Relaxed point defects in NaLi3SiO4 (P1)

Each is one defect in a periodic cell, named by the atoms that it adds and removes. Nearby atoms may have rearranged, and its site needn't be the most stable one. Unless it was free, the lattice is the bulk crystal's, which may come from another functional.

One interstitial O atom (Li15Na5O21Si5), relaxed in LDA with the lattice free:
46
Lattice="6.9775 -0.0365 0.0774 -2.0047 7.9681 -0.1534 -0.0288 -7.3592 8.0563" pbc="T T T"
Li 5.025 2.274 0.071
O 1.46 6.682 0.123
O 3.42 1.324 0.459
O 1.16 3.546 0.632
Na 0.925 0.885 0.717
Li 2.124 5.083 0.692
Li 4.749 4.557 0.809
O -1.593 6.453 0.794
Si 3.711 -0.043 1.278
O 5.335 -0.045 1.741
O 5.586 3.14 1.693
Si 0.195 3.42 1.944
O 3.373 5.267 2.053
Si 6.275 -1.359 2.191
Li 1.76 -1.626 2.416
Na 3.019 2.591 2.482
O 2.824 -0.098 2.614
O 0.667 2.069 2.729
Li 5.813 1.474 2.864
O 0.328 4.701 2.953
O 0.083 -1.013 3.481
Li 4.088 -2.761 3.576
Li 1.292 0.504 3.664
Na -1.957 4.194 3.807
Li 3.724 -0.062 4.277
O 4.841 1.533 4.425
Li 0.98 2.954 4.483
O 4.808 -4.107 4.747
Li -0.869 -0.85 5.08
O 4.239 -1.637 5.179
O 1.699 1.41 5.205
Na 1.839 -2.112 5.323
O 2.29 0.088 5.432
Li 3.253 2.246 5.35
Si -1.409 1.851 5.784
O 1.545 -4.786 5.877
Si 4.879 -2.955 5.907
O -0.54 -2.503 6.168
O -0.751 0.5 6.407
Li 1.085 0.709 6.725
O 6.361 -5.742 7.06
Li 0.238 -3.945 7.066
Na 3.866 -0.217 7.071
O 4.071 -3.4 7.25
Li 2.625 -4.586 7.471
Li -0.346 -1.082 7.495
